Relaxed structures: Rb2NiF5

One point defect at a time was put into Rb2NiF5: Rb vacancy; F interstitial. The perfect cell has 32 atoms. Its lattice was held, and the atoms relaxed.

A neutral Rb vacancy in Rb2NiF5 (P4/mmm), 32-atom cell, spin-polarized, relaxed in r2SCAN:
{"group": "Fmmm", "cell": {"a": 11.95, "b": 11.95, "c": 16.132}, "sites": [["F", "8d", 0.25, 0, 0.25], ["F", "8g", 0.2393, 0, 0.5], ["F", "32p", 0.139, 0.1065, 0.3733], ["F", "32p", 0.1501, 0.1074, 0.126], ["Ni", "16n", 0.2458, 0, 0.3752], ["Rb", "4b", 0, 0, 0.5], ["Rb", "8e", 0.25, 0.25, 0], ["Rb", "8f", 0.25, 0.25, 0.25], ["Rb", "8i", 0, 0, 0.2388]]}

A neutral Rb vacancy in Rb2NiF5 (P4/mmm), 32-atom cell, spin-polarized, relaxed in PBEsol (doubtful):
{"group": "Fmmm", "cell": {"a": 11.978, "b": 11.978, "c": 15.876}, "sites": [["F", "8d", 0.25, 0, 0.25], ["F", "8g", 0.2404, 0, 0.5], ["F", "32p", 0.139, 0.1063, 0.3734], ["F", "32p", 0.1505, 0.1073, 0.126], ["Ni", "16n", 0.2455, 0, 0.3751], ["Rb", "4b", 0, 0, 0.5], ["Rb", "8e", 0.25, 0.25, 0], ["Rb", "8f", 0.25, 0.25, 0.25], ["Rb", "8i", 0, 0, 0.2371]]}

A neutral F interstitial in Rb2NiF5 (P4/mmm), 32-atom cell, spin-polarized, relaxed in r2SCAN:
{"group": "I4/mmm", "cell": {"a": 8.45, "c": 16.132}, "sites": [["F", "2b", 0, 0, 0.5], ["F", "4c", 0, 0.5, 0], ["F", "4d", 0, 0.5, 0.25], ["F", "16n", 0, 0.2873, 0.1259], ["F", "16n", 0, 0.2876, 0.372], ["Ni", "8g", 0, 0.5, 0.1258], ["Rb", "8f", 0.25, 0.25, 0.25], ["Rb", "8h", 0.2313, 0.2313, 0.5]]}

A neutral F interstitial in Rb2NiF5 (P4/mmm), 32-atom cell, spin-polarized, relaxed in PBEsol (doubtful):
{"group": "I4/mmm", "cell": {"a": 8.47, "c": 15.876}, "sites": [["F", "2b", 0, 0, 0.5], ["F", "4c", 0, 0.5, 0], ["F", "4d", 0, 0.5, 0.25], ["F", "16n", 0, 0.2879, 0.1262], ["F", "16n", 0, 0.2883, 0.3715], ["Ni", "8g", 0, 0.5, 0.1261], ["Rb", "8f", 0.25, 0.25, 0.25], ["Rb", "8h", 0.2272, 0.2272, 0.5]]}
